Relaxed structures: P63/mcm Hf5Ge3(10-11) on Fm-3m CoSi2(110)

2 cells of Hf5Ge3(10-11) on 7 of CoSi2(110), with [11-2-3] along [1-11]; the film is strained by +4.9% and −4.7% in the plane and +0.5% along its normal. The learned potential PET-MAD placed the film on the substrate, for up to three pairs of terminations. DFT then relaxed up to 6 Å on each side of the interface, with the rest of the substrate held and the rest of the film rigid, and the same atoms of each slab alone.

The interface (49 Co, 36 Ge, 60 Hf and 98 Si atoms), relaxed in r2SCAN+rVV10:
243
Lattice="-7.5065 5.3079 0 -11.2598 -10.6159 0 0 0 38.4" pbc="T T F"
Co -15.018 -5.305 6.817
Co -11.264 -5.305 6.817
Co -7.511 -5.305 6.817
Co -11.264 0.003 6.817
Co -7.511 0.003 6.817
Co -3.758 0.003 6.817
Co -0.005 0.003 6.817
Si -16.893 -6.584 6.88
Si -13.14 -6.584 6.88
Si -9.386 -6.584 6.88
Si -16.892 -4.029 6.886
Si -13.139 -4.029 6.886
Si -9.386 -4.029 6.886
Si -5.633 -4.029 6.886
Si -13.14 -1.276 6.88
Si -9.387 -1.276 6.88
Si -5.633 -1.276 6.88
Si -1.88 -1.276 6.88
Si -9.386 1.279 6.886
Si -5.633 1.279 6.886
Si -1.879 1.279 6.886
Si -11.26 -9.294 8.659
Co -13.137 -7.959 8.686
Co -9.384 -7.959 8.686
Si -15.013 -6.623 8.66
Si -11.26 -6.623 8.66
Si -7.507 -6.623 8.66
Si -15.013 -3.986 8.659
Si -11.26 -3.986 8.659
Si -7.506 -3.986 8.659
Co -13.137 -2.651 8.686
Co -9.384 -2.651 8.686
Co -5.631 -2.651 8.686
Si -11.26 -1.315 8.66
Si -7.507 -1.315 8.66
Si -3.753 -1.315 8.66
Si -11.26 1.322 8.659
Si -7.506 1.322 8.659
Si -3.753 1.322 8.659
Co -9.384 2.656 8.686
Co -5.631 2.656 8.686
Si -7.507 3.992 8.66
Co -15.015 -5.307 10.527
Co -11.262 -5.307 10.527
Co -7.508 -5.307 10.527
Co -11.262 0 10.527
Co -7.509 0 10.527
Co -3.755 0 10.527
Co -0.002 0.001 10.527
Si -16.89 -6.629 10.562
Si -13.137 -6.629 10.562
Si -9.383 -6.629 10.562
Si -16.89 -3.981 10.56
Si -13.137 -3.981 10.56
Si -9.384 -3.981 10.56
Si -5.63 -3.981 10.56
Si -13.137 -1.321 10.562
Si -9.383 -1.321 10.562
Si -5.63 -1.321 10.562
Si -1.877 -1.321 10.562
Si -9.384 1.327 10.56
Si -5.63 1.327 10.56
Si -1.877 1.327 10.56
Si -11.26 -9.289 12.411
Co -13.136 -7.962 12.411
Co -9.383 -7.962 12.411
Si -15.013 -6.635 12.411
Si -11.26 -6.635 12.411
Si -7.506 -6.635 12.411
Si -15.013 -3.981 12.411
Si -11.26 -3.981 12.411
Si -7.507 -3.981 12.411
Co -13.136 -2.654 12.411
Co -9.383 -2.654 12.411
Co -5.63 -2.654 12.411
Si -11.26 -1.327 12.411
Si -7.506 -1.327 12.411
Si -3.753 -1.327 12.411
Si -11.26 1.327 12.411
Si -7.507 1.327 12.411
Si -3.753 1.327 12.411
Co -9.383 2.654 12.411
Co -5.63 2.654 12.411
Si -7.507 3.981 12.411
Si -9.409 -6.612 14.245
Co -11.284 -10.595 14.325
Si -13.148 -9.273 14.333
Si -13.127 -6.664 14.295
Co -15.027 -5.337 14.282
Co -11.307 -5.298 14.272
Co -7.518 -5.301 14.316
Si -16.907 -3.977 14.263
Si -13.189 -3.972 14.295
Si -9.411 -4.003 14.26
Si -5.655 -3.968 14.311
Si -13.187 -1.356 14.307
Si -9.413 -1.35 14.283
Si -5.638 -1.351 14.321
Si -1.886 -1.319 14.284
Co -11.291 -0.011 14.297
Co -7.526 0.003 14.263
Co -3.777 0.009 14.347
Si -9.412 1.34 14.296
Si -5.649 1.346 14.293
Si -5.685 3.974 14.269
Si -14.985 -6.808 15.949
Si -7.566 -1.402 16.027
Co -9.416 -7.91 16.085
Si -11.319 -6.616 16.113
Si -11.367 -4.026 16.145
Si -11.372 -1.406 16.089
Si -7.537 1.322 16.095
Si -11.253 -9.308 16.23
Si -7.579 -6.578 16.206
Si -7.545 -4.068 16.25
Si -15.159 -4.033 16.166
Co -9.424 -2.754 16.151
Co -13.299 -2.715 16.249
Si -3.811 -1.321 16.228
Si -11.306 1.319 16.151
Si -3.752 1.273 16.226
Co -9.409 2.722 16.19
Co -5.666 2.693 16.186
Si -7.489 4.05 16.238
Co -13.117 -7.973 16.329
Co -5.699 -2.698 16.286
Co -16.013 -5.803 17.581
Si -9.588 -1.312 17.795
Si -5.662 1.209 17.806
Si -9.332 1.318 17.847
Si -9.57 -6.564 17.881
Co -7.589 -0.142 17.883
Si -9.68 -4.077 18.029
Si -13.266 -1.351 18.031
Si -1.829 -1.308 18.029
Co -11.407 -0.088 17.956
Si -13.744 -6.426 18.122
Co -11.531 -5.373 18.056
Si -13.191 -3.915 18.139
Si -16.949 -3.734 18.072
Si -5.594 -1.297 18.077
Si -1.983 1.227 18.074
Co -18.624 -5.303 18.242
Si -5.584 -4.051 18.187
Co -7.67 -5.347 18.322
Co -3.786 -0.037 18.251
Si -6.085 3.365 18.778
Hf -7.67 -2.671 18.895
Hf -11.786 -7.785 19.482
Hf -15.604 -5.27 19.87
Hf -10.03 0.101 19.962
Hf -8.566 -7.383 20.139
Hf -6.786 0.745 20.084
Ge -8.931 2.545 20.229
Ge -10.711 -5.449 20.331
Hf -11.024 -2.783 20.254
Hf -3.884 2.15 20.323
Ge -13.77 -3.315 20.522
Ge -4.49 -0.703 20.502
Hf -13.316 -0.301 20.549
Hf -1.74 -0.12 20.484
Ge -10.44 -9.62 21.051
Ge -8.611 -1.748 21.254
Hf -6.646 3.637 21.481
Hf -8.519 -4.372 21.609
Hf -13.13 -5.658 21.764
Hf -3.834 -3.008 21.786
Ge -13.055 -8.345 22.159
Hf -10.407 -7.185 22.351
Ge -11.239 -0.394 22.355
Hf -8.507 0.816 22.39
Hf -6.383 -1.461 22.613
Ge -7.664 -6.611 22.73
Hf -15.818 -4.112 22.71
Ge -5.793 1.397 22.678
Hf -12.766 -2.583 22.959
Hf -3.409 0.105 22.973
Ge -9.08 3.462 23.099
Ge -10.963 -4.54 23.156
Hf -15.377 -7.273 23.706
Hf -11.448 -10.102 23.77
Hf -6.013 -4.629 23.779
Hf -9.583 -2.177 23.841
Ge -13.972 -4.92 24.405
Ge -4.605 -2.251 24.405
Hf -12.123 -6.903 24.472
Hf -10.219 1.097 24.512
Ge -7.837 -0.196 24.848
Ge -9.735 -8.149 24.867
Hf -9.122 -5.344 24.891
Hf -7.247 2.65 24.89
Hf -14.501 -2.312 25.222
Hf -5.117 0.342 25.222
Ge -11.9 -1.141 25.277
Ge -2.517 1.513 25.277
Hf -11.809 -3.803 25.878
Hf -2.426 -1.149 25.878
Hf -16.471 -5.132 25.967
Hf -7.087 -2.478 25.967
Hf -13.799 -6.624 26.609
Ge -7.005 -5.139 26.564
Hf -4.416 -3.97 26.609
Ge -5.128 2.823 26.564
Hf -11.64 -8.941 26.949
Hf -9.764 -0.98 26.949
Ge -11.062 -6.095 27.031
Ge -9.186 1.867 27.031
Hf -8.693 -7.396 27.385
Hf -6.817 0.566 27.385
Ge -14.305 -4.025 27.497
Ge -4.922 -1.371 27.497
Hf -9.351 -4.142 28.095
Hf -12.89 -1.646 28.071
Hf -3.507 1.008 28.071
Hf -7.474 3.82 28.095
Hf -15.492 -6.411 28.794
Ge -17.355 -4.439 28.77
Hf -6.108 -3.757 28.794
Ge -7.972 -1.785 28.77
Ge -13.057 -7.626 29.108
Ge -11.181 0.336 29.108
Hf -12.474 -4.804 29.273
Hf -3.091 -2.15 29.273
Hf -10.341 -7.065 29.561
Ge -7.732 -5.972 29.617
Hf -8.464 0.897 29.561
Ge -5.855 1.99 29.617
Hf -15.154 -3.387 30.199
Hf -10.508 -2.04 30.182
Hf -5.771 -0.733 30.199
Hf -1.125 0.614 30.182
Ge -10.375 -4.659 30.953
Ge -8.498 3.303 30.953
Hf -17.236 -6.196 31.116
Hf -7.853 -3.542 31.116
Hf -12.983 -0.532 31.077
Hf -3.6 2.122 31.077
Ge -14.484 -5.77 31.314
Ge -5.101 -3.116 31.314
Ge -10.172 -8.911 31.556
Ge -8.295 -0.949 31.556
Hf -12.131 -7.03 31.704
Hf -10.255 0.931 31.704

The strained slab of P63/mcm Hf5Ge3(10-11) alone (36 Ge and 60 Hf atoms), relaxed in r2SCAN+rVV10:
96
Lattice="-7.5065 5.3079 0 -11.2598 -10.6159 0 0 0 25.6" pbc="T T F"
Hf -12.46 -7.796 6.857
Hf -10.583 0.165 6.857
Hf -15.727 -5.631 7.127
Ge -10.908 -5.558 7.101
Hf -6.345 -2.977 7.127
Ge -9.031 2.403 7.101
Hf -8.899 -7.378 7.212
Hf -7.023 0.584 7.212
Ge -14.095 -3.394 7.533
Ge -4.712 -0.74 7.533
Hf -11.298 -2.866 7.819
Hf -13.536 -0.624 7.756
Hf -1.914 -0.212 7.819
Hf -4.153 2.03 7.756
Ge -10.598 -9.663 7.856
Ge -8.721 -1.701 7.856
Hf -8.717 -4.43 8.622
Hf -6.841 3.532 8.622
Hf -13.319 -5.651 8.821
Hf -3.936 -2.997 8.821
Ge -13.29 -8.376 9.427
Hf -10.679 -7.227 9.4
Ge -11.413 -0.414 9.427
Hf -8.802 0.735 9.4
Hf -16.011 -4.129 9.729
Hf -6.628 -1.475 9.73
Ge -7.935 -6.663 9.809
Ge -6.059 1.299 9.809
Hf -13.035 -2.614 10.114
Hf -3.652 0.039 10.114
Ge -11.13 -4.539 10.211
Ge -9.253 3.423 10.211
Hf -11.628 -10.153 10.845
Hf -15.626 -7.311 10.807
Hf -6.242 -4.657 10.807
Hf -9.751 -2.191 10.845
Ge -14.202 -4.963 11.488
Ge -4.819 -2.308 11.488
Hf -12.312 -6.909 11.592
Hf -10.435 1.053 11.592
Ge -9.941 -8.2 11.922
Ge -8.064 -0.238 11.922
Hf -9.346 -5.377 11.99
Hf -7.469 2.585 11.99
Hf -14.719 -2.36 12.317
Hf -5.336 0.295 12.317
Ge -12.118 -1.188 12.372
Ge -2.735 1.466 12.372
Hf -12.028 -3.85 12.972
Hf -2.644 -1.196 12.972
Hf -16.689 -5.179 13.062
Hf -7.306 -2.526 13.062
Hf -14.017 -6.672 13.703
Ge -7.223 -5.187 13.659
Hf -4.634 -4.018 13.703
Ge -5.346 2.775 13.659
Hf -11.859 -8.989 14.043
Hf -9.982 -1.027 14.043
Ge -11.28 -6.142 14.126
Ge -9.404 1.82 14.126
Hf -8.912 -7.443 14.48
Hf -7.035 0.519 14.48
Ge -14.523 -4.073 14.592
Ge -5.14 -1.419 14.592
Hf -9.569 -4.189 15.19
Hf -13.108 -1.693 15.165
Hf -3.725 0.961 15.165
Hf -7.692 3.773 15.19
Hf -15.71 -6.459 15.889
Ge -17.573 -4.486 15.864
Hf -6.327 -3.805 15.889
Ge -8.19 -1.833 15.864
Ge -13.275 -7.674 16.202
Ge -11.399 0.288 16.202
Hf -12.692 -4.851 16.368
Hf -3.309 -2.197 16.368
Hf -10.559 -7.112 16.655
Ge -7.95 -6.02 16.711
Hf -8.683 0.85 16.655
Ge -6.073 1.942 16.711
Hf -15.372 -3.434 17.294
Hf -10.726 -2.087 17.276
Hf -5.989 -0.78 17.294
Hf -1.343 0.567 17.276
Ge -10.593 -4.707 18.047
Ge -8.716 3.255 18.047
Hf -8.071 -3.59 18.21
Hf -13.202 -0.58 18.172
Hf -3.819 2.074 18.172
Hf -6.194 4.372 18.21
Ge -14.702 -5.818 18.408
Ge -5.319 -3.164 18.408
Ge -10.39 -8.959 18.65
Ge -8.513 -0.997 18.65
Hf -12.349 -7.078 18.799
Hf -10.473 0.884 18.799

The interface (49 Co, 36 Ge, 60 Hf and 98 Si atoms), relaxed in r2SCAN+rVV10:
243
Lattice="-7.5065 5.3079 0 -11.2598 -10.6159 0 0 0 38.4" pbc="T T F"
Co -15.018 -5.305 6.687
Co -11.264 -5.305 6.687
Co -7.511 -5.305 6.687
Co -11.264 0.003 6.687
Co -7.511 0.003 6.687
Co -3.758 0.003 6.687
Co -0.005 0.003 6.687
Si -16.893 -6.584 6.751
Si -13.14 -6.584 6.751
Si -9.386 -6.584 6.751
Si -16.892 -4.029 6.756
Si -13.139 -4.029 6.756
Si -9.386 -4.029 6.756
Si -5.633 -4.029 6.756
Si -13.14 -1.276 6.751
Si -9.387 -1.276 6.751
Si -5.633 -1.276 6.751
Si -1.88 -1.276 6.751
Si -9.386 1.279 6.756
Si -5.633 1.279 6.756
Si -1.879 1.279 6.756
Si -11.26 -9.294 8.53
Si -15.013 -6.623 8.53
Si -11.26 -6.623 8.53
Si -7.507 -6.623 8.53
Si -15.013 -3.986 8.53
Si -11.26 -3.986 8.53
Si -7.506 -3.986 8.53
Si -11.26 -1.315 8.53
Si -7.507 -1.315 8.53
Si -3.753 -1.315 8.53
Si -11.26 1.322 8.53
Si -7.506 1.322 8.53
Si -3.753 1.322 8.53
Si -7.507 3.992 8.53
Co -13.137 -7.959 8.556
Co -9.384 -7.959 8.556
Co -13.137 -2.651 8.556
Co -9.384 -2.651 8.556
Co -5.631 -2.651 8.556
Co -9.384 2.656 8.556
Co -5.631 2.656 8.556
Si -16.89 -6.629 10.432
Si -13.137 -6.629 10.432
Si -9.383 -6.629 10.432
Co -15.015 -5.307 10.397
Co -11.262 -5.307 10.397
Co -7.508 -5.307 10.397
Si -16.89 -3.981 10.43
Si -13.137 -3.981 10.43
Si -9.384 -3.981 10.43
Si -5.63 -3.981 10.43
Si -13.137 -1.321 10.432
Si -9.383 -1.321 10.432
Si -5.63 -1.321 10.432
Si -1.877 -1.321 10.432
Co -11.262 0 10.397
Co -7.509 0 10.397
Co -3.755 0 10.397
Co -0.002 0.001 10.397
Si -9.384 1.327 10.43
Si -5.63 1.327 10.43
Si -1.877 1.327 10.43
Si -11.26 -9.289 12.281
Co -13.136 -7.962 12.281
Co -9.383 -7.962 12.281
Si -15.013 -6.635 12.281
Si -11.26 -6.635 12.281
Si -7.506 -6.635 12.281
Si -15.013 -3.981 12.281
Si -11.26 -3.981 12.281
Si -7.507 -3.981 12.281
Co -13.136 -2.654 12.281
Co -9.383 -2.654 12.281
Co -5.63 -2.654 12.281
Si -11.26 -1.327 12.281
Si -7.506 -1.327 12.281
Si -3.753 -1.327 12.281
Si -11.26 1.327 12.281
Si -7.507 1.327 12.281
Si -3.753 1.327 12.281
Co -9.383 2.654 12.281
Co -5.63 2.654 12.281
Si -7.507 3.981 12.281
Si -16.903 -6.616 14.142
Si -13.141 -3.995 14.127
Si -5.626 -4.013 14.121
Si -13.142 -1.304 14.109
Si -5.622 -1.34 14.147
Co -11.275 -10.595 14.204
Si -13.135 -9.251 14.174
Si -9.397 -6.656 14.205
Si -13.145 -6.629 14.165
Co -15.034 -5.293 14.179
Co -11.257 -5.319 14.193
Co -7.525 -5.311 14.162
Si -9.391 -3.979 14.162
Si -16.904 -3.945 14.211
Si -9.373 -1.351 14.157
Si -1.871 -1.35 14.182
Co -11.241 -0.008 14.168
Co -7.494 -0.006 14.154
Co -3.744 0.005 14.155
Si -9.38 1.329 14.166
Si -5.629 1.347 14.159
Co -13.16 -2.623 15.923
Si -7.551 -6.595 16.037
Si -11.295 -3.986 16.041
Co -5.611 -2.735 15.976
Si -7.498 -1.355 15.995
Si -3.754 -1.368 15.965
Si -11.261 -1.317 16.021
Si -7.54 1.289 16.016
Si -3.742 1.368 15.98
Co -5.656 2.729 16.035
Si -11.268 -9.301 16.093
Co -13.124 -7.906 16.066
Si -14.99 -6.559 16.089
Si -11.261 -6.563 16.137
Si -15.015 -3.987 16.056
Si -7.512 -4.038 16.058
Co -9.395 -2.683 16.068
Si -11.242 1.232 16.106
Co -9.39 2.595 16.112
Si -7.562 4.031 16.1
Co -9.37 -7.945 16.193
Si -13.171 -1.289 17.71
Si -5.657 1.302 17.656
Si -16.877 -6.611 17.826
Si -13.143 -3.884 17.818
Si -5.63 -1.495 17.765
Si -9.424 -1.361 17.823
Si -1.934 -1.347 17.845
Co -3.811 -0.008 17.788
Si -13.099 -9.143 17.869
Si -9.388 -4.012 17.883
Si -5.626 -4.022 17.86
Co -7.566 -0.07 17.922
Si -13.109 -6.605 17.975
Co -7.557 -5.337 18.048
Si -16.999 -4.048 17.954
Si -9.435 1.264 18.006
Si -9.605 -6.55 18.131
Co -14.965 -5.244 18.075
Co -11.335 -5.16 18.06
Co -0.052 -0.006 18.126
Co -11.283 -0.101 18.155
Hf -15.181 -2.633 19.254
Hf -11.852 -2.353 19.738
Hf -5.935 -0.056 19.802
Ge -4.659 2.271 19.901
Hf -2.558 0.208 19.965
Ge -6.345 -5.626 20.064
Hf -6.78 -2.947 20.144
Hf -10.987 -8.57 20.196
Hf -16.34 -5.61 20.274
Ge -9.513 -3.336 20.283
Ge -7.735 4.33 20.286
Hf -9.113 -0.459 20.352
Ge -13.716 -4.497 20.63
Hf -13.629 -7.16 20.853
Ge -4.312 -1.894 20.859
Hf -8.928 -5.832 21.243
Hf -11.713 0.81 21.302
Hf -7.092 2.102 21.565
Ge -16.313 -3.203 21.895
Hf -13.675 -2.104 22.024
Ge -7.045 -0.601 22.171
Hf -4.318 0.637 22.162
Hf -11.607 -4.398 22.294
Ge -12.861 -9.362 22.386
Hf -2.205 -1.684 22.405
Ge -10.968 -1.523 22.399
Hf -17.969 -5.371 22.718
Hf -8.546 -2.802 22.72
Ge -6.727 -4.753 22.794
Ge -4.807 3.303 22.762
Hf -11.156 -7.464 23.432
Hf -14.716 -4.977 23.456
Hf -5.349 -2.361 23.543
Hf -9.313 0.475 23.505
Ge -9.754 -5.116 24.068
Ge -7.879 2.868 24.142
Hf -7.883 -7.076 24.177
Hf -5.998 0.918 24.258
Ge -13.005 -3.041 24.541
Hf -14.284 -8.136 24.601
Ge -3.631 -0.382 24.588
Hf -12.417 -0.223 24.597
Hf -10.276 -2.497 24.936
Hf -0.893 0.157 24.936
Ge -17.059 -3.98 24.991
Ge -7.676 -1.326 24.991
Hf -7.585 -3.988 25.591
Hf -5.708 3.974 25.591
Hf -12.246 -5.317 25.681
Hf -2.863 -2.663 25.681
Ge -12.163 -7.979 26.278
Hf -9.559 -6.808 26.337
Ge -10.287 -0.017 26.278
Hf -7.683 1.154 26.337
Ge -6.841 -6.279 26.75
Hf -14.925 -3.82 26.673
Hf -5.542 -1.166 26.673
Ge -4.964 1.683 26.75
Hf -11.98 -2.283 27.067
Hf -2.596 0.371 27.067
Ge -10.056 -4.207 27.207
Ge -8.18 3.755 27.207
Hf -10.539 -9.792 27.805
Hf -14.537 -6.963 27.806
Hf -5.154 -4.309 27.806
Hf -8.662 -1.83 27.805
Hf -11.267 -6.586 28.506
Ge -13.122 -4.62 28.497
Ge -3.739 -1.966 28.497
Hf -9.39 1.376 28.506
Ge -8.851 -7.813 28.861
Ge -6.974 0.149 28.861
Hf -8.213 -4.979 29.003
Hf -6.337 2.983 29.003
Ge -12.923 -8.763 29.244
Ge -11.046 -0.801 29.244
Hf -13.635 -1.984 29.258
Hf -4.252 0.67 29.258
Hf -10.863 -3.497 29.928
Hf -1.479 -0.843 29.928
Hf -15.604 -4.821 29.987
Hf -6.221 -2.167 29.987
Ge -15.494 -7.51 30.722
Ge -6.111 -4.856 30.722
Hf -10.789 -8.721 30.863
Hf -12.937 -6.363 30.888
Hf -8.912 -0.759 30.863
Hf -11.06 1.599 30.888
Ge -10.218 -5.942 30.997
Ge -8.342 2.02 30.997
Hf -7.901 -7.204 31.463
Ge -13.368 -3.676 31.492
Ge -3.985 -1.022 31.492
Hf -6.025 0.758 31.463
Hf -11.915 -1.372 31.847
Hf -2.532 1.282 31.847

The strained slab of P63/mcm Hf5Ge3(10-11) alone (36 Ge and 60 Hf atoms), relaxed in r2SCAN+rVV10:
96
Lattice="-7.5065 5.3079 0 -11.2598 -10.6159 0 0 0 25.6" pbc="T T F"
Hf -15.454 -2.62 6.634
Hf -6.071 0.034 6.634
Ge -6.439 -5.623 6.91
Ge -4.562 2.339 6.91
Hf -11.945 -2.145 6.998
Hf -2.562 0.509 6.998
Ge -9.624 -3.347 7.378
Ge -7.748 4.615 7.378
Hf -10.949 -8.539 7.596
Hf -16.273 -5.603 7.601
Hf -6.89 -2.949 7.6
Hf -9.073 -0.577 7.596
Ge -13.742 -4.43 7.752
Ge -4.359 -1.776 7.752
Hf -13.658 -7.125 8.489
Hf -8.976 -5.784 8.494
Hf -11.782 0.837 8.489
Hf -7.099 2.177 8.494
Ge -16.33 -3.179 9.22
Hf -13.73 -1.987 9.195
Ge -6.946 -0.525 9.22
Hf -4.347 0.667 9.195
Hf -11.613 -4.297 9.431
Hf -2.23 -1.643 9.431
Ge -12.885 -9.426 9.594
Ge -11.009 -1.464 9.594
Hf -17.99 -5.365 9.93
Hf -8.607 -2.711 9.93
Ge -6.755 -4.671 9.968
Ge -4.878 3.291 9.968
Hf -11.196 -7.452 10.65
Hf -14.728 -4.971 10.645
Hf -5.345 -2.317 10.645
Hf -9.32 0.51 10.65
Ge -9.793 -5.08 11.236
Ge -7.917 2.882 11.236
Hf -7.881 -7.014 11.379
Hf -6.004 0.948 11.379
Ge -13.019 -3.01 11.688
Ge -3.635 -0.356 11.688
Hf -14.319 -8.131 11.771
Hf -12.442 -0.169 11.771
Hf -10.297 -2.468 12.101
Hf -0.914 0.186 12.101
Ge -17.08 -3.951 12.156
Ge -7.696 -1.297 12.156
Hf -12.267 -5.288 12.846
Hf -7.606 -3.959 12.757
Hf -2.884 -2.634 12.846
Hf -5.729 4.003 12.757
Ge -12.184 -7.949 13.443
Ge -10.307 0.013 13.443
Hf -9.58 -6.779 13.502
Hf -7.703 1.183 13.502
Hf -14.946 -3.791 13.838
Hf -5.563 -1.137 13.838
Ge -6.861 -6.25 13.915
Ge -4.985 1.712 13.915
Hf -12 -2.254 14.232
Hf -2.617 0.4 14.232
Ge -10.077 -4.177 14.372
Ge -8.2 3.785 14.372
Hf -10.56 -9.762 14.97
Hf -14.558 -6.934 14.971
Hf -5.175 -4.28 14.971
Hf -8.683 -1.8 14.97
Hf -11.287 -6.557 15.671
Ge -13.143 -4.591 15.663
Ge -3.76 -1.937 15.663
Hf -9.411 1.405 15.671
Ge -8.872 -7.783 16.027
Ge -6.995 0.178 16.027
Hf -8.234 -4.95 16.168
Hf -6.357 3.012 16.168
Ge -12.944 -8.734 16.409
Hf -13.656 -1.955 16.423
Ge -11.067 -0.772 16.409
Hf -4.273 0.699 16.423
Hf -10.883 -3.467 17.094
Hf -1.5 -0.813 17.094
Hf -15.625 -4.792 17.153
Hf -6.242 -2.138 17.153
Ge -15.515 -7.48 17.887
Ge -6.132 -4.827 17.887
Hf -10.809 -8.692 18.028
Hf -8.933 -0.73 18.028
Hf -12.957 -6.334 18.053
Hf -11.081 1.628 18.053
Ge -10.239 -5.913 18.162
Ge -8.362 2.049 18.162
Hf -7.922 -7.175 18.629
Hf -6.045 0.787 18.629
Ge -13.389 -3.647 18.657
Ge -4.006 -0.993 18.657
Hf -11.936 -1.343 19.013
Hf -2.553 1.311 19.013
